Relaxed crystal structures

VTeF (R-3m), relaxed in r2SCAN+rVV10:
{"group": "R-3m", "cell": {"a": 3.438, "c": 32.964}, "sites": [["V", "3a", 0, 0, 0], ["V", "3b", 0, 0, 0.5], ["Te", "6c", 0, 0, 0.2217], ["F", "6c", 0, 0, 0.3574]]}

VTeF (P42/mmc), relaxed in r2SCAN+rVV10:
{"group": "P4_2/mmc", "cell": {"a": 3.906, "c": 7.777}, "sites": [["V", "2c", 0, 0.5, 0], ["Te", "2e", 0, 0, 0.25], ["F", "2b", 0.5, 0.5, 0]]}

VTeF (Cmc21), relaxed in r2SCAN+rVV10:
{"group": "Cmc2_1", "cell": {"a": 19.979, "b": 6.691, "c": 6.689}, "sites": [["V", "4a", 0, 0.0017, 0.67], ["V", "4a", 0, 0.484, 0.9098], ["V", "8b", 0.1617, 0.7781, -0.0241], ["F", "4a", 0, 0.312, 0.6494], ["F", "4a", 0, 0.6916, 0.6665], ["F", "8b", 0.0655, 0.9411, 0.9226], ["Te", "8b", 0.1339, 0.3992, 0.8452], ["Te", "8b", 0.2075, 0.1443, 0.0974]]}

VTeF (Cmmm), relaxed in r2SCAN+rVV10:
{"group": "Cmmm", "cell": {"a": 6.607, "b": 9.794, "c": 3.428}, "sites": [["V", "2a", 0, 0, 0], ["V", "2c", 0.5, 0, 0.5], ["Te", "4i", 0, 0.2821, 0], ["F", "4h", 0.1874, 0, 0.5]]}

VTeF (Cmc21), relaxed in r2SCAN+rVV10:
{"group": "Cmc2_1", "cell": {"a": 60.2, "b": 6.702, "c": 6.657}, "sites": [["V", "4a", 0, 0.4992, 0.665], ["V", "4a", 0, -0.003, 0.9168], ["F", "4a", 0, 0.8075, 0.6638], ["F", "4a", 0, 0.1915, 0.6693], ["F", "8b", 0.0208, 0.5069, 0.9147], ["F", "8b", 0.0345, -0.0059, 0.9172], ["V", "8b", 0.0561, 0.0012, 0.6679], ["V", "8b", 0.0545, 0.4923, 0.915], ["F", "8b", 0.0507, 0.3097, 0.6612], ["F", "8b", 0.0527, 0.6903, 0.667], ["F", "8b", 0.077, 0.9282, 0.9198], ["V", "8b", 0.1086, 0.7689, 0.9653], ["Te", "8b", 0.0977, 0.3889, 0.8382], ["Te", "8b", 0.1231, 0.1339, 0.0911], ["V", "8b", 0.1654, 0.2515, 0.9691], ["Te", "8b", 0.1516, 0.6342, 0.0859], ["Te", "8b", 0.1793, 0.8711, 0.8487], ["V", "8b", 0.2219, 0.7502, 0.9687], ["Te", "8b", 0.2081, 0.3707, 0.8487], ["Te", "8b", 0.2355, 0.13, 0.0883]]}

VTeF (P2/m), relaxed in r2SCAN+rVV10:
{"group": "P2/m", "cell": {"a": 6.588, "b": 3.892, "c": 35.904, "beta": 91.81}, "sites": [["V", "2m", 0.0198, 0, 0.1751], ["V", "2m", 0.0461, 0, 0.9148], ["V", "2m", 0.0924, 0, 0.2651], ["V", "2m", 0.2393, 0, 0.4225], ["V", "2m", 0.2514, 0, 0.5148], ["V", "2m", 0.2681, 0, 0.6217], ["V", "2n", 0.4678, 0.5, 0.9118], ["V", "2n", 0.4946, 0.5, 0.7377], ["Te", "2m", 0.2782, 0, 0.6988], ["Te", "2m", 0.3216, 0, 0.049], ["Te", "2m", 0.3362, 0, 0.8646], ["Te", "2m", 0.379, 0, 0.2144], ["Te", "2n", 0.1267, 0.5, 0.778], ["Te", "2n", 0.1692, 0.5, 0.1275], ["Te", "2n", 0.1816, 0.5, 0.9617], ["Te", "2n", 0.2229, 0.5, 0.3127], ["F", "2m", 0.0256, 0, 0.3832], ["F", "2m", 0.0576, 0, 0.4696], ["F", "2m", 0.262, 0, 0.5666], ["F", "2m", 0.4314, 0, 0.4696], ["F", "2m", 0.4415, 0, 0.3823], ["F", "2n", 0.2392, 0.5, 0.4247], ["F", "2n", 0.2526, 0.5, 0.5131], ["F", "2n", 0.2654, 0.5, 0.6197]]}
